Relaxed structures: R-3m Ca2PI(10-11) on I-42d CuGaSe2(110)

4 cells of Ca2PI(10-11) on 3 of CuGaSe2(110), with [01-1-1] along [1-10]; the film is strained by +3.7% and −1.6% in the plane and −0.4% along its normal. The learned potential PET-MAD placed the film on the substrate, for up to three pairs of terminations. DFT then relaxed up to 6 Å on each side of the interface, with the rest of the substrate held and the rest of the film rigid, and the same atoms of each slab alone.

The interface (40 Ca, 36 Cu, 36 Ga, 20 I, 20 P and 72 Se atoms), relaxed in r2SCAN+rVV10:
224
Lattice="4.6083 6.4309 0 -15.7654 6.4309 0 0 0 56" pbc="T T F"
Se -3.401 2.473 7.078
Se -12.375 8.904 7.078
Se -5.584 8.904 7.078
Se -7.937 5.7 7.42
Se -1.146 5.7 7.42
Se -10.12 12.131 7.42
Cu -8.285 3.41 8.024
Cu -1.493 3.41 8.024
Ga -12.689 6.819 7.999
Ga -5.898 6.819 7.999
Ga 0.893 6.818 7.999
Cu -10.468 9.84 8.024
Cu -4.291 3.028 9.22
Cu -13.265 9.459 9.22
Cu -6.474 9.459 9.22
Se 0.098 2.422 9.433
Se -11.276 5.522 9.429
Se -4.485 5.522 9.429
Se 2.306 5.522 9.429
Ga -9.042 6.434 9.418
Ga -2.25 6.434 9.418
Ga 4.541 6.434 9.418
Se -8.877 8.853 9.433
Se -2.086 8.853 9.433
Se -3.354 2.401 11.364
Ga -7.858 3.226 11.388
Ga -1.067 3.226 11.388
Se -7.863 5.647 11.408
Se -1.071 5.647 11.408
Cu -12.377 6.423 11.374
Cu -5.586 6.423 11.374
Cu 1.205 6.423 11.374
Se -12.328 8.832 11.364
Se -5.537 8.832 11.364
Ga -10.041 9.657 11.388
Se -10.045 12.078 11.408
Cu 0 0 13.367
Se 0.021 2.399 13.382
Ga -4.487 3.215 13.367
Ga 2.304 3.215 13.367
Se -11.239 5.639 13.352
Se -4.448 5.639 13.352
Se 2.343 5.639 13.352
Cu -8.974 6.431 13.367
Cu -2.183 6.431 13.367
Se -8.953 8.83 13.382
Se -2.161 8.83 13.382
Ga -6.67 9.646 13.367
Cu -7.883 3.215 15.345
Cu -1.091 3.215 15.345
Se -7.861 5.615 15.33
Se -1.07 5.615 15.33
Ga -12.37 6.431 15.345
Ga -5.579 6.431 15.345
Ga 1.213 6.431 15.345
Cu -10.066 9.646 15.345
Se -10.044 12.045 15.33
Se -3.356 2.424 15.36
Se -12.331 8.855 15.36
Se -5.539 8.855 15.36
Ga 0 0 17.323
Se 0.039 2.424 17.308
Cu -4.487 3.215 17.323
Cu 2.304 3.215 17.323
Se -11.257 5.615 17.338
Se -4.466 5.615 17.338
Se 2.326 5.615 17.338
Ga -8.974 6.431 17.323
Ga -2.183 6.431 17.323
Se -8.935 8.855 17.308
Se -2.144 8.855 17.308
Cu -6.67 9.646 17.323
Se -3.374 2.399 19.285
Ga -7.883 3.215 19.301
Ga -1.091 3.215 19.301
Se -7.843 5.639 19.316
Se -1.052 5.639 19.316
Cu -12.37 6.431 19.301
Cu -5.579 6.431 19.301
Cu 1.213 6.431 19.301
Se -12.348 8.83 19.285
Se -5.557 8.83 19.285
Ga -10.066 9.646 19.301
Se -10.026 12.07 19.316
Cu 0 0 21.279
Se 0.021 2.399 21.294
Ga -4.487 3.215 21.279
Ga 2.304 3.215 21.279
Se -11.239 5.639 21.263
Se -4.448 5.639 21.263
Se 2.343 5.639 21.263
Cu -8.974 6.431 21.279
Cu -2.183 6.431 21.279
Se -8.953 8.83 21.294
Se -2.161 8.83 21.294
Ga -6.67 9.646 21.279
Se -7.861 5.615 23.241
Se -1.07 5.615 23.241
Se -10.044 12.045 23.241
Se -3.356 2.424 23.272
Cu -7.883 3.215 23.256
Cu -1.091 3.215 23.256
Ga -12.37 6.431 23.256
Ga -5.579 6.431 23.256
Ga 1.213 6.431 23.256
Se -12.331 8.855 23.272
Se -5.539 8.855 23.272
Cu -10.066 9.646 23.256
Se -2.052 8.862 25.147
Ga -0.048 0.043 25.19
Cu 2.23 3.254 25.197
Se -11.19 5.599 25.206
Se -4.416 5.576 25.248
Ga -8.91 6.432 25.227
Ga -2.153 6.438 25.243
Se -8.932 8.85 25.191
Se -0.031 2.453 25.256
Se 2.275 5.655 25.306
Cu -6.672 9.628 25.298
Cu -4.37 3.147 25.417
Ga -7.825 3.261 27.084
Se -12.371 8.652 27.051
Se -5.411 8.672 27.087
Se -9.953 11.992 27.114
Se -7.701 5.668 27.162
Se -1.076 5.656 27.248
Ga -10.162 9.575 27.152
Ga -1.24 3.203 27.287
Cu -12.212 6.188 27.32
Cu 1.176 6.631 27.286
Cu -5.271 6.232 27.384
Se -3.513 2.565 27.598
Ga -6.918 10.175 28.098
Cu -0.338 0.186 28.487
Cu -9.218 6.636 28.668
Cu -2.782 6.348 28.791
Ga 2.177 3.224 28.867
Se -2.231 8.757 29.023
Se -8.812 8.952 29.11
Se -0.013 2.365 29.222
Se 2.319 5.572 29.161
Se -11.18 5.655 29.413
Se -4.937 5.874 29.698
Ga -4.931 3.482 30.061
I -12.238 8.879 31.027
I -1.516 5.19 31.072
Ca -10.841 11.754 31.304
Ca 1.145 6.643 31.595
Ca -3.126 7.999 31.615
Ca -7.008 9.92 31.554
P -4.919 2.62 32.226
P -9.052 3.857 32.542
P -1.037 0.86 32.656
P -13.047 5.476 32.687
Ca -6.549 4.73 33.424
Ca -2.295 3.2 33.48
Ca -10.443 6.189 33.529
Ca -14.213 7.887 33.576
I -7.587 7.776 34.095
I 0.452 4.745 34.426
I -3.619 6.326 34.386
I -11.439 9.433 34.589
Ca 3.205 6.28 35.226
Ca -0.744 7.914 35.178
Ca -4.761 9.453 35.211
Ca -8.728 11.069 35.302
P -2.836 2.189 36.145
P -6.745 3.75 36.116
P -10.701 5.332 36.212
P -14.642 6.993 36.245
Ca -0.247 2.856 37.162
Ca -4.189 4.463 37.162
Ca -8.13 6.071 37.162
Ca -12.071 7.679 37.162
I 2.561 4.448 38.008
I -1.38 6.056 38.008
I -5.322 7.663 38.008
I -9.263 9.271 38.008
Ca 1.422 7.655 38.854
Ca -2.519 9.263 38.854
Ca -6.461 10.87 38.854
Ca -10.402 12.478 38.854
P -0.623 1.934 39.833
P -4.564 3.542 39.833
P -8.506 5.15 39.833
P -12.447 6.757 39.833
Ca -2.001 4.254 40.812
Ca -5.943 5.862 40.812
Ca -9.884 7.469 40.812
Ca -13.825 9.077 40.812
I 0.807 5.846 41.658
I -3.134 7.454 41.658
I -7.076 9.061 41.658
I -11.017 10.669 41.658
Ca -0.999 1.014 42.504
Ca -4.94 2.622 42.504
Ca -8.882 4.23 42.504
Ca -12.823 5.838 42.504
P -2.386 3.313 43.495
P -6.294 4.941 43.454
P -10.269 6.529 43.495
P -14.177 8.156 43.454
Ca 0.186 4.028 44.392
Ca -3.718 5.662 44.442
Ca -7.696 7.244 44.392
Ca -11.601 8.878 44.442
I 3.067 5.655 45.287
I -0.94 7.31 45.317
I -4.816 8.871 45.287
I -8.823 10.526 45.317
Ca -6.598 4.084 46.12
Ca -14.481 7.299 46.12
Ca -2.778 2.414 46.275
Ca -10.661 5.629 46.275
P -0.172 3.08 47.031
P -8.055 6.296 47.031
P -4.059 4.877 47.159
P -11.942 8.093 47.159
Ca 2.27 3.873 47.858
Ca -1.414 5.345 47.871
Ca -5.613 7.088 47.858
Ca -9.297 8.56 47.871
I 1.232 6.717 48.958
I -6.651 9.932 48.958

The strained slab of R-3m Ca2PI(10-11) alone (40 Ca, 20 I and 20 P atoms), relaxed in r2SCAN+rVV10:
80
Lattice="4.6083 6.4309 0 -15.7654 6.4309 0 0 0 32" pbc="T T F"
I -1.815 5.194 6.869
I -9.697 8.409 6.87
Ca 0.83 6.559 7.955
Ca -2.869 8.029 7.971
Ca -7.052 9.775 7.954
Ca -10.752 11.244 7.971
P -1.141 0.591 8.675
P -9.023 3.807 8.675
P -5.028 2.388 8.789
P -12.911 5.604 8.789
Ca -2.425 3.051 9.559
Ca -10.308 6.267 9.559
Ca -6.475 4.598 9.709
Ca -14.358 7.814 9.709
I 0.357 4.583 10.498
I -3.65 6.246 10.541
I -7.525 7.8 10.499
I -11.532 9.461 10.541
Ca 3.131 6.255 11.395
Ca -0.773 7.895 11.432
Ca -4.752 9.471 11.395
Ca -8.655 11.11 11.431
P -2.809 2.164 12.336
P -10.691 5.38 12.336
P -6.784 3.753 12.374
P -14.667 6.968 12.374
Ca -0.257 2.851 13.326
Ca -4.198 4.459 13.326
Ca -8.14 6.067 13.326
Ca -12.081 7.675 13.326
I 2.552 4.444 14.172
I -1.39 6.051 14.172
I -5.331 7.659 14.172
I -9.272 9.267 14.172
Ca 1.412 7.651 15.018
Ca -2.529 9.258 15.018
Ca -6.47 10.866 15.018
Ca -10.412 12.474 15.018
P -0.632 1.93 15.997
P -4.574 3.538 15.997
P -8.515 5.145 15.997
P -12.456 6.753 15.997
Ca -2.011 4.25 16.976
Ca -5.952 5.857 16.976
Ca -9.894 7.465 16.976
Ca -13.835 9.073 16.976
I 0.798 5.842 17.822
I -3.144 7.449 17.822
I -7.085 9.057 17.822
I -11.027 10.665 17.822
Ca -1.009 1.01 18.668
Ca -4.95 2.618 18.668
Ca -8.891 4.226 18.668
Ca -12.833 5.833 18.668
P -6.304 4.937 19.619
P -14.187 8.152 19.619
P -2.396 3.309 19.659
P -10.279 6.524 19.659
Ca 0.177 4.024 20.556
Ca -3.728 5.658 20.606
Ca -7.706 7.239 20.556
Ca -11.61 8.873 20.606
I 3.057 5.651 21.451
I -0.95 7.306 21.481
I -4.826 8.867 21.451
I -8.833 10.521 21.481
Ca -6.608 4.08 22.284
Ca -14.49 7.295 22.284
Ca -2.788 2.41 22.439
Ca -10.671 5.625 22.439
P -0.181 3.076 23.196
P -8.064 6.291 23.196
P -4.069 4.873 23.323
P -11.952 8.088 23.323
Ca 2.26 3.868 24.022
Ca -1.424 5.341 24.035
Ca -5.622 7.084 24.022
Ca -9.307 8.556 24.035
I 1.222 6.712 25.122
I -6.661 9.928 25.122
